Relaxed structures from a DFT study of randomly placed Si vacancies in RhSi (P213); 6.2 per 100 lattice sites, or 12% of the Si sites

They can include metastable forms, forms that only their symmetry keeps from distorting, and reference structures, such as a clean host or a free molecule. Many lattices were held, and may come from another functional. Learned potentials proposed many of the starting structures, and made any amorphous part.

A periodic cell (96 Rh and 84 Si atoms), relaxed in PBEsol with the lattice free:
180
Lattice="-0.0142 -9.2943 -9.2835 0.0007 -9.298 9.2874 -13.9191 -0.0101 -0.0112" pbc="T T T"
Rh -13.265 -8.625 -8.612
Si -10.901 -8.554 -7.716
Si -1.595 -8.526 -7.671
Rh -0.711 -10.928 -7.618
Si -6.186 -8.597 -7.597
Rh -12.279 -9.96 -6.293
Rh -7.718 -9.97 -6.278
Rh -2.979 -9.961 -6.273
Si -13.15 -12.28 -6.169
Si -8.548 -12.347 -6.224
Si -3.966 -12.248 -6.153
Si -8.525 -7.659 -6.185
Si -3.941 -7.737 -6.172
Si -13.238 -7.642 -6.181
Rh -6.284 -12.362 -5.33
Rh -10.88 -12.328 -5.343
Rh -1.645 -12.289 -5.262
Si -10.063 -10.071 -5.337
Si -0.715 -10.014 -5.259
Rh -10.934 -7.656 -5.334
Rh -1.619 -7.714 -5.322
Rh -6.285 -7.617 -5.325
Si -5.568 -5.348 -5.174
Rh -13.233 -13.266 -3.984
Rh -8.598 -13.311 -3.956
Si -7.601 -10.829 -3.978
Rh -8.627 -8.615 -3.986
Rh -3.958 -8.62 -3.964
Si -12.412 -6.236 -3.964
Rh -3.937 -3.999 -3.98
Rh -3.945 -13.243 -3.921
Si -3.034 -10.791 -3.879
Rh -13.191 -8.638 -3.94
Si -2.968 -6.28 -3.928
Si -6.215 -8.567 -3.157
Si -6.237 -13.217 -3.063
Si -10.921 -13.141 -3.078
Si -10.913 -8.627 -3.067
Si -1.545 -3.996 -3.14
Si -10.844 -3.928 -3.109
Rh -9.985 -15.587 -2.959
Rh -5.372 -15.553 -3.024
Rh -9.884 -10.959 -3.007
Rh -5.304 -10.939 -2.989
Rh -0.682 -10.886 -2.977
Rh -10.027 -6.305 -3.041
Rh -5.261 -6.347 -2.969
Rh -0.673 -6.322 -3.005
Si -1.536 -13.198 -2.938
Rh -12.301 -14.589 -1.659
Rh -12.298 -10.04 -1.651
Rh -7.618 -9.969 -1.657
Si -3.833 -7.757 -1.652
Si -8.507 -7.671 -1.696
Rh -12.319 -5.361 -1.657
Rh -2.992 -5.322 -1.652
Si -8.475 -3.132 -1.689
Si -3.994 -3.094 -1.657
Si -13.26 -16.915 -1.561
Rh -7.65 -14.645 -1.615
Rh -3.066 -14.646 -1.6
Si -8.551 -12.38 -1.581
Si -13.262 -12.315 -1.564
Si -3.877 -12.345 -1.571
Rh -3.025 -9.998 -1.596
Si -13.388 -7.923 -1.609
Rh -7.666 -5.396 -1.614
Si -13.199 -3.076 -1.622
Si -10.022 -5.427 -0.779
Si -0.727 -5.405 -0.757
Si -5.42 -5.34 -0.814
Rh -10.957 -16.952 -0.713
Rh -1.663 -17.006 -0.702
Si -5.369 -14.709 -0.72
Si -10.07 -14.645 -0.667
Rh -10.92 -12.321 -0.719
Rh -6.274 -12.298 -0.685
Si -10.054 -10.05 -0.748
Si -5.346 -10.033 -0.741
Rh -10.979 -7.702 -0.702
Rh -6.258 -7.658 -0.699
Rh -10.921 -3.026 -0.748
Rh -6.309 -3.022 -0.672
Rh -1.642 -3.02 -0.722
Rh -6.289 -16.966 -0.613
Rh -1.647 -12.328 -0.629
Rh -1.689 -7.644 -0.609
Rh -8.61 -8.619 0.586
Rh -8.634 -17.902 0.658
Rh -3.942 -17.893 0.699
Si -12.352 -15.459 0.718
Si -7.717 -15.538 0.734
Si -2.987 -15.505 0.724
Rh -13.235 -13.262 0.676
Rh -3.963 -13.257 0.709
Rh -8.58 -13.234 0.696
Si -12.349 -10.936 0.735
Si -2.987 -10.862 0.716
Rh -13.229 -8.657 0.707
Rh -3.991 -8.611 0.708
Si -12.349 -6.274 0.705
Si -7.734 -6.278 0.727
Si -3.052 -6.223 0.743
Rh -8.622 -3.958 0.658
Rh -3.959 -3.951 0.664
Rh -13.231 -3.939 0.69
Si -12.341 -1.597 0.721
Si -7.686 -1.574 0.739
Si -3.062 -1.594 0.73
Si -7.724 -10.878 0.754
Rh -9.981 -15.623 1.635
Rh -0.658 -15.598 1.631
Si -1.51 -13.311 1.614
Si -6.239 -13.201 1.607
Rh -10.008 -10.914 1.602
Si -1.552 -8.618 1.556
Si -6.325 -8.53 1.626
Rh -9.985 -6.3 1.578
Rh -5.314 -6.263 1.624
Rh -0.679 -6.264 1.641
Si -10.877 -3.918 1.563
Si -6.223 -3.895 1.588
Si -1.6 -3.887 1.593
Rh -9.991 -1.638 1.605
Rh -5.317 -1.619 1.589
Rh -5.309 -15.559 1.684
Rh -0.663 -10.974 1.681
Rh -5.325 -10.914 1.664
Si -10.745 -8.593 1.716
Rh -12.239 -14.66 2.999
Rh -3.014 -14.653 3.02
Rh -7.673 -14.621 2.969
Si -13.14 -12.457 3.01
Si -8.66 -12.313 3.047
Rh -12.294 -9.996 3.014
Rh -7.704 -9.975 2.998
Rh -3.012 -9.991 3.008
Si -13.164 -7.728 3.027
Rh -12.274 -5.326 2.984
Rh -7.652 -5.325 2.95
Rh -3.02 -5.286 3.024
Si -3.927 -12.399 3.069
Si -3.939 -7.721 3.076
Si -9.989 -14.669 3.887
Rh -10.923 -12.328 3.931
Rh -6.336 -12.313 3.903
Si -0.722 -10.048 3.911
Rh -6.279 -7.675 3.88
Rh -1.657 -7.661 3.926
Si -9.945 -5.452 3.863
Si -5.393 -5.403 3.919
Si -0.739 -5.361 3.924
Rh -1.655 -12.305 3.967
Si -5.477 -9.998 3.977
Rh -10.923 -7.611 3.977
Rh -13.202 -13.264 5.303
Rh -8.586 -13.284 5.296
Si -12.256 -10.865 5.311
Rh -13.243 -8.591 5.315
Rh -8.578 -8.606 5.331
Rh -3.924 -8.624 5.341
Si -7.669 -10.854 5.383
Si -3.105 -10.918 5.368
Si -7.68 -6.356 5.352
Si -12.329 -6.233 5.373
Si -3.073 -6.235 5.407
Si -10.808 -8.613 6.146
Rh -0.668 -10.947 6.233
Si -1.596 -8.535 6.233
Rh -0.706 -6.248 6.229
Rh -9.925 -10.939 6.277
Rh -5.364 -10.935 6.275
Rh -12.306 -9.97 7.62
Rh -3.025 -10.02 7.631
Si -8.437 -7.746 7.596
Rh -7.652 -10.002 7.675
Si -3.969 -7.738 7.661
Si -10.023 -10.04 8.523
Si -5.401 -10.003 8.502
Si -0.744 -10.033 8.528

A periodic cell (96 Rh and 84 Si atoms), relaxed in PBEsol with the lattice free:
180
Lattice="4.6441 -9.2955 4.643 13.9196 4.6349 -0.0133 -0.0152 4.6405 13.9297" pbc="T T T"
Rh 5.291 0.726 0.705
Si 10.841 3.053 0.733
Si 7.629 0.659 1.544
Rh 3.866 -1.684 1.626
Si 2.995 0.73 1.629
Rh 13.199 3.002 1.619
Si 12.378 0.684 1.665
Rh 8.588 2.984 1.67
Si 5.408 -3.013 2.964
Rh 1.573 -0.752 3.025
Rh 15.512 -0.681 3.023
Rh 10.879 -0.639 3.027
Rh 10.912 4.016 2.988
Si 10.058 -3.042 3.051
Rh 6.278 -0.699 3.054
Si 14.563 1.523 3.099
Si 5.403 1.607 3.089
Si 10.034 1.681 3.161
Si 3.883 -5.367 3.909
Si 8.549 -5.388 3.89
Rh 7.686 -3.012 3.932
Rh 12.323 -3.027 3.93
Si 3.892 -0.741 3.866
Si 8.568 -0.676 3.913
Rh 3.031 1.605 3.946
Si 13.161 3.937 3.921
Rh 2.988 -3.032 3.974
Rh 16.915 -2.999 3.992
Rh 7.644 1.656 3.961
Rh 12.279 1.716 3.986
Si 8.444 3.924 4.101
Rh 5.304 -8.624 5.319
Rh 9.991 -3.965 5.312
Rh 14.58 -3.965 5.336
Rh 5.352 -3.942 5.312
Si 15.403 -1.555 5.317
Si 10.964 -1.488 5.336
Rh 5.338 0.676 5.327
Rh 9.947 0.733 5.35
Si 6.196 -6.287 5.447
Si 10.875 -6.27 5.379
Si 1.553 -1.586 5.375
Si 6.256 -1.577 5.358
Rh 0.648 0.685 5.37
Rh 14.566 0.707 5.356
Si 3.054 -3.927 6.242
Si 7.723 -3.896 6.226
Si 12.348 -3.88 6.241
Rh 8.662 -1.627 6.239
Si 3.051 0.738 6.202
Si 12.271 0.778 6.241
Si 7.712 0.909 6.243
Rh 3.917 3.02 6.247
Si 12.264 5.3 6.206
Rh 8.594 -6.276 6.283
Rh 3.956 -6.247 6.291
Si 17.03 -3.862 6.305
Rh 3.964 -1.636 6.27
Rh 13.222 -1.626 6.274
Rh 13.243 2.999 6.341
Rh 8.63 3.079 6.321
Rh 6.332 -5.291 7.643
Rh 10.955 -5.31 7.62
Rh 1.65 -0.703 7.642
Rh 6.319 -0.685 7.623
Rh 15.548 -0.694 7.612
Si 5.42 1.637 7.62
Rh 6.295 3.928 7.636
Rh 10.86 3.906 7.593
Si 5.396 -3.06 7.708
Si 10.073 -3.029 7.711
Si 14.594 -3.002 7.749
Rh 10.934 -0.686 7.671
Si 0.684 1.546 7.728
Si 14.595 1.517 7.731
Si 8.635 -0.634 8.459
Si 3.911 3.9 8.496
Rh 12.236 6.224 8.549
Si 3.932 -5.377 8.577
Si 8.627 -5.435 8.592
Rh 3.016 -3.055 8.555
Rh 12.316 -3.035 8.609
Rh 16.878 -2.973 8.617
Rh 7.709 -2.942 8.588
Si 3.912 -0.767 8.552
Rh 3.008 1.624 8.574
Rh 12.263 1.629 8.606
Rh 7.662 1.678 8.596
Si 8.526 3.943 8.563
Si 13.108 3.917 8.62
Si 6.17 -6.288 9.93
Rh 5.345 0.706 9.921
Rh 5.396 -3.963 9.972
Rh 9.982 -3.97 9.956
Rh 14.608 -3.98 9.994
Si 6.232 -1.582 10.011
Si 10.958 -1.619 10.004
Si 15.515 -1.506 10.001
Rh 9.988 0.662 9.995
Rh 14.59 0.662 9.959
Si 15.554 2.935 10.046
Si 1.532 3.008 10.024
Si 10.857 3.022 9.983
Si 6.273 3.127 10.021
Rh 9.994 5.261 9.954
Rh 14.652 5.258 9.97
Si 7.711 -3.926 10.849
Si 12.374 0.645 10.798
Rh 13.273 -1.673 10.896
Rh 17.848 -1.71 10.916
Rh 3.959 -1.597 10.907
Rh 8.634 -1.638 10.929
Si 3.055 0.702 10.869
Si 7.706 0.732 10.861
Rh 13.233 2.943 10.922
Rh 3.943 3.004 10.896
Rh 8.599 2.985 10.95
Rh 13.193 7.677 10.9
Si 9.965 6.103 12.244
Rh 6.233 -5.397 12.286
Si 5.274 -3.137 12.276
Si 10.101 -3.128 12.273
Si 14.592 -3.132 12.321
Rh 6.26 -0.672 12.278
Rh 10.935 -0.728 12.298
Rh 15.534 -0.735 12.281
Si 10.018 1.574 12.333
Si 14.733 1.556 12.316
Rh 1.627 3.94 12.293
Rh 10.919 3.903 12.29
Rh 15.532 3.899 12.28
Rh 6.246 3.952 12.26
Si 14.52 6.142 12.271
Si 5.394 1.646 12.384
Si 17.771 -0.743 13.136
Rh 7.604 -3.038 13.183
Rh 12.29 -3.043 13.245
Si 3.835 -0.792 13.226
Si 8.539 -0.764 13.196
Si 13.208 -0.808 13.167
Rh 2.948 1.607 13.186
Rh 7.653 1.623 13.225
Rh 12.286 1.588 13.214
Rh 16.928 1.597 13.243
Si 8.442 3.917 13.192
Si 13.185 3.901 13.165
Rh 7.62 6.282 13.237
Si 13.159 8.522 13.174
Si 3.968 3.842 13.254
Rh 12.202 6.257 13.268
Rh 5.316 -3.975 14.624
Rh 9.905 -3.983 14.582
Si 6.193 -1.604 14.636
Rh 5.27 0.647 14.572
Rh 14.595 0.615 14.562
Rh 9.976 0.654 14.606
Rh 9.932 5.311 14.61
Rh 14.586 5.356 14.594
Si 10.913 -1.705 14.702
Si 15.534 -1.697 14.702
Si 1.555 3.037 14.667
Si 10.893 3.07 14.672
Si 7.669 -3.927 15.507
Rh 8.557 -1.646 15.541
Si 2.961 0.646 15.469
Si 12.361 0.74 15.511
Si 7.634 0.784 15.463
Si 16.896 0.758 15.465
Rh 13.223 3.013 15.459
Rh 3.938 -1.678 15.584
Rh 13.255 -1.631 15.566
Rh 8.635 2.99 15.563
Rh 6.255 -0.69 16.925
Rh 10.901 -0.706 16.926
Rh 15.536 -0.657 16.936
Si 14.627 1.676 16.927
Si 5.353 -3.07 16.996
Si 10.034 -3.111 16.95
Si 13.183 -0.75 17.821
Rh 7.633 -3.015 17.884

A periodic cell (96 Rh and 84 Si atoms), relaxed in PBEsol with the lattice free:
180
Lattice="-0.0076 -9.2891 -9.3034 -0.0169 -9.2777 9.2919 -13.9311 -4.6602 0.0042" pbc="T T T"
Rh -13.267 -13.24 -8.569
Si -2.922 -10.753 -8.581
Si -10.977 -13.094 -7.756
Rh -5.274 -10.969 -7.638
Rh -0.674 -10.933 -7.593
Rh -12.264 -14.626 -6.303
Rh -7.702 -14.616 -6.274
Si -13.235 -12.321 -6.341
Si -8.546 -12.323 -6.309
Rh -7.67 -10.046 -6.305
Rh -3.037 -9.957 -6.287
Si -3.881 -7.724 -6.266
Si -3.986 -12.419 -6.215
Si -9.985 -9.938 -5.456
Si -10.016 -14.665 -5.399
Rh -10.924 -12.256 -5.361
Si -5.412 -10.026 -5.408
Si -0.787 -9.952 -5.432
Rh -6.29 -12.288 -5.277
Rh -1.685 -12.303 -5.344
Rh -6.265 -7.662 -5.342
Rh -1.675 -7.654 -5.244
Rh -13.272 -17.914 -3.987
Si -7.637 -15.474 -3.96
Si -3.134 -15.517 -3.95
Rh -3.94 -13.26 -3.955
Rh -13.236 -13.248 -4.038
Rh -8.647 -13.221 -3.965
Rh -13.307 -8.596 -3.968
Rh -3.979 -8.631 -3.954
Si -12.339 -15.523 -3.925
Si -12.378 -10.911 -3.881
Si -7.717 -10.859 -3.949
Si -3.037 -10.859 -3.898
Rh -8.593 -8.58 -3.935
Si -3.083 -6.226 -3.903
Si -10.878 -17.859 -3.062
Rh -9.958 -15.594 -3.054
Rh -0.676 -10.924 -3.101
Si -10.883 -8.552 -3.079
Si -6.251 -8.549 -3.074
Si -1.673 -3.808 -3.103
Rh -5.333 -15.589 -3.011
Rh -0.708 -15.61 -3.009
Si -6.161 -13.296 -3.025
Si -1.589 -13.196 -3.042
Si -10.956 -13.148 -3.035
Rh -5.296 -10.953 -3.005
Rh -9.978 -10.892 -3.02
Rh -5.343 -6.291 -3.001
Rh -0.685 -6.276 -3.018
Si -1.382 -8.594 -2.852
Rh -12.289 -19.245 -1.661
Rh -12.296 -14.633 -1.668
Rh -12.31 -9.91 -1.676
Rh -3.006 -5.308 -1.676
Si -3.953 -3.029 -1.658
Rh -7.643 -19.263 -1.63
Si -8.551 -17.002 -1.567
Si -13.248 -16.935 -1.552
Si -3.959 -16.949 -1.558
Rh -7.701 -14.639 -1.65
Rh -2.978 -14.635 -1.647
Si -8.535 -12.37 -1.597
Rh -7.637 -10.02 -1.638
Rh -3.027 -9.982 -1.631
Si -8.557 -7.719 -1.604
Si -3.9 -7.711 -1.617
Si -13.273 -7.619 -1.553
Rh -7.691 -5.355 -1.639
Si -3.943 -12.434 -1.512
Si -10.048 -14.672 -0.761
Si -0.692 -5.397 -0.788
Si -5.431 -5.295 -0.81
Si -10.025 -19.355 -0.651
Si -5.436 -19.375 -0.699
Rh -1.696 -16.961 -0.662
Rh -10.919 -16.941 -0.698
Rh -6.3 -16.914 -0.673
Si -0.666 -14.731 -0.682
Rh -1.617 -12.362 -0.703
Rh -10.897 -12.298 -0.721
Rh -6.268 -12.347 -0.695
Si -5.374 -10.08 -0.732
Si -10.03 -10.03 -0.739
Rh -10.931 -7.66 -0.683
Rh -6.285 -7.65 -0.713
Rh -1.681 -7.578 -0.651
Si -10.04 -5.37 -0.723
Rh -1.643 -3.023 -0.696
Rh -6.287 -3.021 -0.624
Si -12.397 -10.929 0.634
Rh -3.946 -3.948 0.645
Rh -13.228 -17.866 0.706
Rh -8.62 -17.861 0.687
Rh -4.081 -17.902 0.681
Si -12.42 -15.476 0.658
Si -3.114 -15.549 0.715
Rh -8.632 -13.28 0.678
Rh -13.249 -13.223 0.709
Si -3.011 -10.87 0.675
Rh -13.256 -8.605 0.693
Rh -8.564 -8.631 0.682
Rh -3.997 -8.59 0.661
Si -12.426 -6.173 0.686
Si -7.695 -6.215 0.745
Si -3.086 -6.218 0.726
Rh -8.638 -3.981 0.676
Si -7.63 -15.467 0.77
Rh -3.917 -13.272 0.751
Si -7.638 -10.985 0.771
Si -1.568 -8.604 1.508
Rh -10.014 -20.198 1.623
Si -10.877 -17.853 1.598
Si -6.373 -17.824 1.616
Rh -10.014 -15.574 1.598
Rh -0.822 -15.574 1.617
Si -10.902 -13.217 1.555
Si -1.598 -13.215 1.567
Rh -9.98 -10.93 1.609
Rh -5.303 -10.918 1.615
Rh -0.701 -10.929 1.643
Si -10.875 -8.577 1.577
Si -6.221 -8.521 1.608
Rh -9.982 -6.309 1.629
Rh -0.707 -6.294 1.636
Rh -5.34 -6.236 1.582
Si -6.251 -3.908 1.624
Si -1.609 -3.882 1.564
Rh -5.314 -15.588 1.717
Rh -12.332 -19.285 3.037
Si -13.225 -17.009 3.04
Rh -12.325 -14.643 3.007
Rh -7.678 -14.621 3
Rh -3.016 -14.624 3.046
Si -13.207 -12.373 3.033
Si -8.498 -12.393 3.007
Rh -12.312 -10.016 2.991
Rh -7.611 -9.997 3.009
Rh -3.024 -9.929 2.956
Rh -2.99 -5.314 2.996
Si -3.951 -12.341 3.06
Si -13.193 -7.71 3.051
Si -8.524 -7.708 3.066
Si -3.968 -7.629 3.096
Si -9.968 -14.747 3.857
Si -0.742 -14.696 3.894
Si -5.464 -14.594 3.937
Rh -10.908 -12.318 3.928
Rh -6.299 -12.301 3.946
Rh -1.681 -12.292 3.912
Si -10.005 -10.056 3.894
Si -5.304 -10.082 3.949
Rh -10.911 -7.692 3.948
Si -0.747 -5.399 3.92
Rh -10.982 -16.923 3.961
Si -0.842 -10.036 3.958
Rh -6.257 -7.698 3.979
Rh -1.664 -7.664 3.974
Si -7.713 -15.507 5.345
Rh -8.652 -13.264 5.328
Rh -13.254 -13.241 5.322
Rh -3.99 -13.227 5.323
Rh -8.584 -8.658 5.333
Si -12.403 -15.514 5.386
Si -7.666 -10.972 5.42
Si -12.352 -10.905 5.394
Rh -3.948 -8.603 5.367
Si -10.897 -13.2 6.235
Si -6.221 -8.565 6.249
Rh -10.019 -15.558 6.286
Rh -9.984 -10.933 6.293
Rh -5.391 -10.918 6.271
Rh -0.739 -10.896 6.253
Si -1.61 -8.637 6.31
Rh -12.33 -14.578 7.667
Si -8.493 -12.334 7.722
Rh -3.091 -9.968 7.702
Si -13.24 -12.338 7.827
Rh -10.935 -12.289 8.582
